Relaxed crystal structures

Li2HgGeO4 (Pmn21), relaxed in r2SCAN:
{"group": "Pmn2_1", "cell": {"a": 6.718, "b": 5.419, "c": 5.207}, "sites": [["Li", "4b", 0.2508, 0.3255, 0.995], ["Hg", "2a", 0.5, 0.798, 0.993], ["Ge", "2a", 0, 0.8149, 0.0039], ["O", "4b", 0.207, 0.6623, 0.8681], ["O", "2a", 0, 0.133, 0.9291], ["O", "2a", 0.5, 0.2126, 0.8397]]}

Li2CdSiO4 (I-42m), relaxed in r2SCAN:
{"group": "I-42m", "cell": {"a": 4.672, "c": 7.859}, "sites": [["Li", "4d", 0, 0.5, 0.25], ["Cd", "2b", 0, 0, 0.5], ["Si", "2a", 0, 0, 0], ["O", "8i", 0.2006, 0.2006, 0.1229]]}

Na2HgSiO4 (Pc), relaxed in r2SCAN:
{"group": "Pn", "cell": {"a": 6.958, "b": 5.843, "c": 5.508, "beta": 90.23}, "sites": [["Na", "2a", 0.5, 0.8395, 0], ["Na", "2a", 0.7533, 0.315, 0.0057], ["Hg", "2a", 0.2416, 0.3193, 0.0081], ["Si", "2a", -0.0005, 0.8167, 0.011], ["O", "2a", 0.1965, 0.6889, 0.916], ["O", "2a", 0.8038, 0.6884, 0.9135], ["O", "2a", 1.001, 0.0807, 0.9081], ["O", "2a", 0.4971, 0.1835, 0.8078]]}

Li2HgSiO4 (Pc), relaxed in r2SCAN:
{"group": "Pn", "cell": {"a": 6.337, "b": 5.585, "c": 5.167, "beta": 89.83}, "sites": [["Li", "2a", 0.5, 0.8523, 0], ["Li", "2a", 0.7511, 0.3094, -0.0015], ["Hg", "2a", 0.2434, 0.3409, 0.002], ["Si", "2a", 0.0005, 0.834, 0.0027], ["O", "2a", 0.2173, 0.7183, 0.8774], ["O", "2a", 0.7898, 0.6708, 0.9362], ["O", "2a", 0.9763, 0.1021, 0.878], ["O", "2a", 0.5222, 0.1559, 0.8178]]}

LiHgBO3 (P-6), relaxed in r2SCAN:
{"group": "P-6", "cell": {"a": 8.416, "c": 3.296}, "sites": [["Li", "3j", 0.2843, 0.2875, 0], ["Hg", "3k", 0.3647, -0.0009, 0.5], ["B", "1b", 0, 0, 0.5], ["B", "1c", "1/3", "2/3", 0], ["B", "1e", "2/3", "1/3", 0], ["O", "3j", 0.4774, 0.2304, 0], ["O", "3j", 0.4503, 0.8539, 0], ["O", "3k", 0.1304, 0.1845, 0.5]]}

LiHgBO3 (P3), relaxed in r2SCAN:
{"group": "P3", "cell": {"a": 8.436, "c": 3.319}, "sites": [["Li", "3d", 0.2823, 0.2878, 0], ["Hg", "3d", 0.3674, 1.0021, 0.5046], ["B", "1a", 0, 0, 0.499], ["B", "1b", "1/3", "2/3", 0.9127], ["B", "1c", "2/3", "1/3", 0.0864], ["O", "3d", 0.4777, 0.2363, 0.0845], ["O", "3d", 0.4516, 0.8529, 0.9164], ["O", "3d", 0.1291, 0.1845, 0.4998]]}

Li2HgSiO4 (Pnma), relaxed in r2SCAN:
{"group": "Pmnb", "cell": {"a": 6.59, "b": 10.618, "c": 5.151}, "sites": [["Li", "8d", 0.4999, 0.1618, 0.2895], ["Hg", "4c", 0.75, 0.3987, 0.2504], ["Si", "4c", 0.25, 0.408, 0.3027], ["O", "8d", 0.0544, 0.3355, 0.1715], ["O", "4c", 0.25, 0.059, 0.2553], ["O", "4c", 0.75, 0.1121, 0.1177]]}

Na2HgGeO4 (Pc), relaxed in r2SCAN:
{"group": "Pn", "cell": {"a": 7.117, "b": 5.984, "c": 5.577, "beta": 90.24}, "sites": [["Na", "2a", 0.5, 0.8369, 0], ["Na", "2a", 0.7536, 0.3196, 0.0047], ["Hg", "2a", 0.2418, 0.3229, 0.0045], ["Ge", "2a", -0.0008, 0.8199, 0.0117], ["O", "2a", 0.2066, 0.6857, 0.9126], ["O", "2a", 0.7933, 0.6853, 0.91], ["O", "2a", 0.0003, 0.0978, 0.9058], ["O", "2a", 0.4975, 0.1811, 0.8272]]}

Li4HgGe2O7 (Cc), relaxed in r2SCAN:
{"group": "Cc", "cell": {"a": 13.84, "b": 5.637, "c": 8.236, "beta": 94.83}, "sites": [["Li", "4a", 0, 0.1468, 0], ["Li", "4a", 0.0713, 0.3219, 0.3538], ["Li", "4a", 0.1924, 0.3457, 0.0693], ["Li", "4a", 0.2701, 0.1888, 0.4238], ["Hg", "4a", 0.4251, 0.1487, 0.1487], ["Ge", "4a", 0.1408, 0.1625, 0.7107], ["Ge", "4a", 0.3485, 0.3441, 0.772], ["O", "4a", 0.0578, 0.3207, 0.8228], ["O", "4a", 0.1074, 0.1288, 0.1718], ["O", "4a", 0.1663, 0.3165, 0.5377], ["O", "4a", 0.2525, 0.1692, 0.8502], ["O", "4a", 0.3038, 0.369, 0.2385], ["O", "4a", 0.3808, 0.2189, 0.5881], ["O", "4a", 0.45, 0.3335, 0.9132]]}

Na2HgGeO4 (Pmn21), relaxed in r2SCAN:
{"group": "Pmn2_1", "cell": {"a": 6.787, "b": 6.203, "c": 5.6}, "sites": [["Na", "4b", 0.2461, 0.3344, 0.99], ["Hg", "2a", 0.5, 0.8459, 0.9898], ["Ge", "2a", 0, 0.8343, -0.0023], ["O", "4b", 0.2093, 0.6902, 0.8951], ["O", "2a", 0, 0.1026, 0.8965], ["O", "2a", 0.5, 0.1725, 0.8109]]}

Na2HgGeO4 (C2/c), relaxed in r2SCAN:
{"group": "C2/c", "cell": {"a": 8.619, "b": 6.268, "c": 12.287, "beta": 135.26}, "sites": [["Na", "8f", 0.4928, 1.0903, 0.3685], ["Hg", "4a", 0, 0, 0], ["Ge", "4e", 0, 0.1204, 0.25], ["O", "8f", 0.8623, 0.9486, 0.0865], ["O", "8f", 0.1809, 0.274, 0.2626]]}
